Relaxed point defects in MgAl4Li2Te8 (P-4)

Each is one defect in a periodic cell, named by the atoms that it adds and removes. Nearby atoms may have rearranged, and its site needn't be the most stable one. Unless it was free, the lattice is the bulk crystal's, which may come from another functional.

Li in place of one Mg atom (Al32Li17Mg7Te64, charge -1), relaxed in r2SCAN+rVV10:
120
Lattice="0 12.6419 -11.6646 12.6419 0 -11.6646 -12.6419 0 -11.6646" pbc="T T T"
Al -0.038 9.509 -31.923
Li -3.121 12.619 -31.926
Te 1.539 10.966 -30.49
Al -0.003 12.64 -29.196
Te 1.656 7.865 -27.838
Te -1.651 11.103 -27.835
Te 4.667 11.093 -27.832
Li -0.001 9.478 -26.436
Al -3.168 12.64 -26.449
Te 1.705 4.707 -24.865
Te -1.699 7.924 -24.868
Te 4.619 7.924 -24.871
Te -4.631 11.038 -24.861
Te 1.698 11.036 -24.867
Te 8.027 11.036 -24.862
Al 3.134 3.131 -23.29
Mg -0.001 6.302 -23.333
Mg 6.319 6.322 -23.326
Al -3.166 9.476 -23.331
Al 3.165 9.48 -23.327
Al 9.506 9.51 -23.29
Te 1.571 1.668 -21.832
Te -1.607 4.619 -21.799
Te 4.722 4.63 -21.801
Te -4.722 8.02 -21.789
Te 1.605 8.013 -21.797
Te 7.923 8.009 -21.799
Te -7.937 10.937 -21.796
Te -1.606 10.942 -21.794
Te 4.721 10.947 -21.793
Te 11.075 10.972 -21.839
Al 0.035 3.131 -20.257
Li 3.122 0.014 -20.247
Al -6.309 3.149 -20.225
Al 6.308 3.163 -20.215
Li -9.488 6.324 -20.233
Li -3.156 6.312 -20.233
Li 3.165 6.316 -20.22
Li 9.476 6.317 -20.22
Al -6.335 9.493 -20.222
Al 0.001 9.476 -20.214
Al 6.332 9.476 -20.217
Li -3.162 12.638 -20.218
Li 3.161 12.639 -20.219
Te 4.774 1.64 -18.833
Te -1.542 1.668 -18.834
Te -4.777 4.667 -18.826
Te 1.535 4.672 -18.828
Te 7.864 4.658 -18.817
Te -7.867 7.972 -18.829
Te -1.552 7.976 -18.829
Te 4.774 7.981 -18.823
Te 11.102 7.969 -18.835
Te -4.777 10.981 -18.821
Te 1.534 10.99 -18.823
Te 7.867 11 -18.836
Al 6.322 0.003 -17.493
Al -6.323 6.321 -17.499
Al -0.002 6.321 -17.501
Al 6.318 6.322 -17.498
Al 6.319 12.64 -17.497
Te -4.669 1.549 -16.17
Te 1.646 1.536 -16.174
Te 7.966 1.539 -16.163
Te -7.973 4.776 -16.169
Te -1.66 4.776 -16.171
Te 4.658 4.777 -16.177
Te 11.002 4.776 -16.161
Te -4.672 7.865 -16.17
Te 1.637 7.867 -16.163
Te 7.978 7.867 -16.178
Te -1.674 11.101 -16.169
Te 4.674 11.102 -16.167
Al 3.162 0.003 -14.785
Li -6.331 3.151 -14.758
Li -0.003 3.158 -14.772
Li 6.319 3.166 -14.769
Al -9.493 6.311 -14.776
Al -3.154 6.331 -14.775
Al 3.161 6.335 -14.782
Al 9.475 6.312 -14.783
Li -6.314 9.487 -14.757
Li 6.319 9.474 -14.769
Li 0.009 9.515 -14.742
Al 3.128 12.603 -14.743
Te -8.031 1.607 -13.198
Te -1.704 1.605 -13.203
Te 4.624 1.605 -13.199
Te 10.977 1.569 -13.16
Te -4.625 4.717 -13.205
Te 1.694 4.72 -13.204
Te 8.015 4.72 -13.196
Te -1.711 7.935 -13.202
Te 4.626 7.923 -13.194
Te 1.664 11.071 -13.164
Li -12.634 0.001 -11.66
Mg -6.347 0.001 -11.663
Mg -0.002 0.002 -11.665
Mg 6.341 0.002 -11.665
Al 9.514 3.134 -11.705
Al -3.169 3.161 -11.662
Al 3.162 3.167 -11.667
Mg -0.003 6.343 -11.669
Mg 6.321 6.322 -11.673
Al 3.127 9.508 -11.704
Te -4.722 1.693 -10.126
Te 1.607 1.699 -10.128
Te 7.937 1.705 -10.132
Te -1.606 4.627 -10.135
Te 4.721 4.622 -10.128
Te 1.606 8.023 -10.133
Al -0.003 3.164 -8.55
Te -1.538 1.65 -7.162
Te 4.777 1.658 -7.164
Te 1.548 4.664 -7.161
Al -0.003 0.001 -5.801
Al -0.004 6.324 -5.838
Te 1.671 1.539 -4.507
Al -3.13 0.041 -3.075
Li -0.014 3.126 -3.078

Mg in place of one Al atom (Al31Li16Mg9Te64, charge -1), relaxed in r2SCAN+rVV10:
120
Lattice="0 12.6419 -11.6646 12.6419 0 -11.6646 -12.6419 0 -11.6646" pbc="T T T"
Al -0.006 9.482 -31.88
Te 1.532 10.968 -30.462
Al -0.009 6.344 -29.165
Al -0.026 12.633 -29.161
Te 1.661 7.911 -27.899
Te -1.652 11.077 -27.809
Te 4.677 11.111 -27.841
Al 3.151 12.639 -26.45
Li 0.008 9.462 -26.423
Al -3.166 12.636 -26.444
Te 1.615 4.782 -24.922
Te -1.699 7.922 -24.853
Te 4.606 7.93 -24.882
Te -4.624 11.038 -24.852
Te 1.697 11.036 -24.857
Te 8.019 11.037 -24.867
Al -3.148 3.163 -23.332
Mg 3.158 3.158 -23.325
Mg -6.316 6.322 -23.331
Mg 0 6.309 -23.329
Mg 6.31 6.323 -23.332
Al -9.485 9.494 -23.325
Al -3.161 9.481 -23.333
Al 3.163 9.469 -23.324
Al 9.481 9.482 -23.325
Mg 6.32 12.638 -23.328
Te -1.606 4.605 -21.778
Te -4.713 8.017 -21.79
Te 1.61 8.01 -21.78
Te 7.925 8.018 -21.805
Te -1.605 10.944 -21.792
Te 4.718 10.944 -21.792
Te 11.041 10.943 -21.806
Te -7.929 10.95 -21.781
Te 1.537 1.608 -21.734
Te 4.786 4.708 -21.739
Li -3.143 0.004 -20.227
Li 3.13 0 -20.193
Al -0.012 3.08 -20.215
Al -6.317 3.151 -20.211
Al 6.333 3.237 -20.217
Li -9.483 6.319 -20.217
Li -3.155 6.31 -20.221
Li 3.194 6.31 -20.196
Li 9.465 6.309 -20.229
Al -6.325 9.485 -20.22
Al 0.005 9.475 -20.219
Al 6.327 9.477 -20.215
Li 3.165 12.638 -20.217
Te -1.595 1.664 -18.76
Te 4.796 1.675 -18.848
Te 1.524 4.644 -18.846
Te -4.788 4.673 -18.818
Te 7.915 4.653 -18.759
Te -7.869 7.981 -18.827
Te -1.546 7.977 -18.822
Te 4.788 7.991 -18.8
Te 11.075 7.973 -18.849
Te -4.775 10.984 -18.821
Te 1.547 10.98 -18.827
Te 7.888 10.985 -18.846
Al -6.342 6.321 -17.483
Al 0 6.299 -17.517
Al 6.345 6.327 -17.498
Al 0.019 12.64 -17.484
Al 6.328 12.616 -17.5
Te -4.656 1.53 -16.194
Te 1.647 1.538 -16.179
Te 7.977 1.546 -16.17
Te -1.657 4.775 -16.169
Te 4.674 4.78 -16.177
Te 10.974 4.79 -16.194
Te -4.667 7.866 -16.175
Te 1.643 7.851 -16.177
Te 4.657 11.049 -16.234
Te -1.656 11.097 -16.174
Te -7.993 4.799 -16.149
Te 7.971 7.885 -16.148
Li -6.327 3.13 -14.79
Li -0.001 3.156 -14.771
Li 6.322 3.162 -14.77
Al -9.559 6.332 -14.78
Al -3.166 6.317 -14.779
Al 3.168 6.323 -14.786
Al 9.483 6.327 -14.78
Li -6.328 9.478 -14.767
Li 0.007 9.484 -14.768
Li 6.312 9.497 -14.76
Al 3.236 12.63 -14.781
Te -7.938 1.538 -13.257
Te -1.7 1.605 -13.202
Te 4.62 1.604 -13.205
Te 10.949 1.608 -13.215
Te -4.628 4.714 -13.214
Te 1.7 4.717 -13.204
Te 8.019 4.715 -13.202
Te -1.699 7.927 -13.204
Te 4.622 7.926 -13.194
Te 1.714 11.033 -13.217
Mg -12.632 0 -11.667
Mg -6.322 0.012 -11.666
Mg -0.006 0.001 -11.665
Al -3.173 3.158 -11.667
Al 3.161 3.161 -11.664
Mg 0.001 6.327 -11.664
Te -4.713 1.713 -10.115
Te 1.606 1.698 -10.125
Te 7.928 1.695 -10.135
Te -1.603 4.624 -10.137
Te 4.72 4.621 -10.126
Te 1.606 8.017 -10.127
Li -3.164 0.005 -8.559
Al -0.002 3.167 -8.547
Te -1.534 1.646 -7.156
Te 4.78 1.649 -7.154
Te 1.541 4.669 -7.152
Al -6.322 0.022 -5.853
Te 1.67 1.52 -4.486
Al -3.157 0.005 -3.114
Li 0.007 3.192 -3.129
